Relaxed structures from a DFT study of interstitial B in GaAlAs2 (P-4m2)

They can include metastable forms and reference structures, such as a clean host or a free molecule. Learned potentials proposed many of the starting structures, and made any amorphous part.

A periodic cell (Al12As24BGa12, net moment 1 μB), relaxed in DD-RSH-CAM:
49
Lattice="-4.0142 -8.0284 -5.6691 4.0142 -8.0284 5.6691 -8.0284 4.0142 5.6691" pbc="T T T"
Ga -4.61 -7.276 -4.561
Al -1.959 -5.971 -2.745
Al -6.115 -5.909 -2.718
As -2.036 -12.069 -1.517
As -2.036 -8.064 -1.472
As -5.999 -8.017 -1.462
As -1.954 -4.01 -1.344
As -6.164 -3.937 -1.311
Ga -4.025 -8.063 0.013
Ga -4.038 -4.029 -0.009
Ga -8.196 -4.027 0.056
As 0.041 -2.021 1.146
As -0.016 -9.955 1.378
As -8.018 -6.069 1.41
As -3.981 -6.039 1.409
As -8.065 -2.013 1.436
As -3.999 -2.031 1.406
As -4.038 -10.08 1.451
As 0.062 -6.084 1.464
As 0.012 -13.167 1.9
Al -10.067 -6.031 2.727
Al -1.927 -1.937 2.695
Al -2.007 -10.045 2.83
Al -5.994 -6.062 2.792
Al -1.974 -6.023 2.827
Al -6.011 -2.06 2.788
Al -6.077 -10.142 2.864
As 2.224 -8.223 4.222
As -5.974 -8.077 4.185
As -1.909 -8.036 4.225
As -6.014 -4.057 4.196
As -1.96 -3.961 4.152
As -5.986 -0.068 4.183
As -6.23 -12.176 4.298
B -8.015 3.511 5.329
Ga -8.023 -7.85 5.51
Ga -3.954 -8.067 5.63
Ga 0.153 -8.074 5.648
Ga -8.026 -3.972 5.62
Ga -3.982 -4.038 5.599
Ga 0.006 -4.025 5.647
Ga -3.997 -0.042 5.641
Ga -7.942 -0.122 5.668
As -3.991 -6.058 7.024
As 0.025 -6.04 7.059
As -4.001 -2.054 7.052
Al -6.012 -6.132 8.412
Al -2 -6.077 8.462
Al -5.933 -2.128 8.531
